Relaxed point defects in CsZr2Cl9 (P2/c)

Each is one defect in a periodic cell, named by the atoms that it adds and removes. Nearby atoms may have rearranged, and its site needn't be the most stable one. Unless it was free, the lattice is the bulk crystal's, which may come from another functional.

Nb in place of one Zr atom (Cl36Cs4NbZr7, charge -1), loosely relaxed in r2SCAN+rVV10:
48
Lattice="9.4639 -6.2923 -0.0062 9.4639 6.2923 -0.0062 4.7369 0 11.5352" pbc="T T T"
Cl 6.383 -3.752 0.461
Cl 1.707 0.504 0.639
Cl 11.132 0.479 0.618
Cl 6.418 2.582 0.571
Zr 11.912 -1.603 1.482
Zr 11.925 4.706 1.481
Cl 9.742 -2.53 1.805
Cl 14.272 -0.618 1.835
Cl 9.76 3.752 1.776
Cl 4.835 -0.604 1.854
Cl 13.004 -3.472 2.898
Cs 8.274 0.593 2.88
Cs 17.731 0.669 2.856
Cl 13.028 2.823 2.881
Cl 11.734 -0.602 3.928
Cl 11.75 5.676 3.934
Cl 6.824 -2.522 4.01
Cl 16.279 -2.528 3.989
Zr 4.65 -1.596 4.3
Zr 14.11 -1.582 4.29
Cl 14.873 0.502 5.144
Cl 5.417 0.494 5.159
Cl 10.152 2.584 5.188
Cl 10.2 -3.791 5.41
Cl 13.516 -2.583 6.324
Cl 13.548 3.668 6.329
Cl 8.785 -0.486 6.371
Cl 18.267 -0.441 6.488
Zr 9.552 1.59 7.238
Cl 11.96 -5.862 7.505
Nb 19.177 1.556 7.532
Cl 7.387 2.532 7.521
Cl 11.926 0.604 7.607
Cl 16.955 2.494 7.654
Cl 10.582 -2.671 8.636
Cs 15.442 -0.603 8.616
Cl 10.653 3.459 8.647
Cs 5.852 -0.578 8.701
Cl 13.843 -3.75 9.631
Cl 9.372 0.613 9.686
Zr 11.578 -4.716 9.804
Cl 18.721 0.454 9.764
Cl 13.924 2.518 9.763
Zr 11.752 1.591 10.054
Cl 12.502 -0.492 10.921
Cl 21.981 -0.464 10.852
Cl 17.218 -2.636 10.986
Cl 17.24 3.713 10.974

Nb in place of one Zr atom (Cl36Cs4NbZr7, atomic moments summing to 0.9 μB), loosely relaxed in r2SCAN+rVV10:
48
Lattice="9.4639 -6.2923 -0.0062 9.4639 6.2923 -0.0062 4.7369 0 11.5352" pbc="T T T"
Cl 6.392 -3.725 0.52
Cl 1.692 0.498 0.627
Cl 11.141 0.478 0.607
Cl 6.416 2.591 0.565
Zr 11.911 -1.602 1.482
Zr 11.924 4.705 1.483
Cl 9.743 -2.547 1.801
Cl 14.278 -0.613 1.84
Cl 9.756 3.757 1.768
Cl 4.831 -0.603 1.859
Cl 13.009 -3.471 2.896
Cs 8.274 0.607 2.882
Cs 17.735 0.618 2.879
Cl 13.022 2.824 2.885
Cl 11.735 -0.604 3.927
Cl 11.743 5.68 3.935
Cl 6.823 -2.539 4.013
Cl 16.277 -2.527 4.001
Zr 4.651 -1.596 4.306
Zr 14.106 -1.585 4.294
Cl 5.411 0.49 5.173
Cl 14.875 0.497 5.16
Cl 10.151 2.595 5.195
Cl 10.201 -3.764 5.334
Cl 13.509 -2.592 6.335
Cl 13.54 3.688 6.346
Cl 8.787 -0.497 6.373
Cl 18.246 -0.45 6.408
Zr 9.558 1.587 7.235
Nb 19.066 1.56 7.343
Cl 7.392 2.541 7.527
Cl 11.897 -5.767 7.574
Cl 11.925 0.597 7.609
Cl 16.92 2.49 7.575
Cl 10.597 -2.799 8.634
Cs 15.378 -0.616 8.642
Cl 10.653 3.46 8.647
Cs 5.927 -0.596 8.675
Cl 13.873 -3.76 9.708
Cl 18.795 0.54 9.682
Cl 9.373 0.605 9.686
Cl 13.918 2.526 9.763
Zr 11.695 -4.71 9.985
Zr 11.746 1.587 10.057
Cl 12.501 -0.501 10.923
Cl 21.972 -0.479 10.891
Cl 17.226 -2.613 10.973
Cl 17.249 3.704 10.972
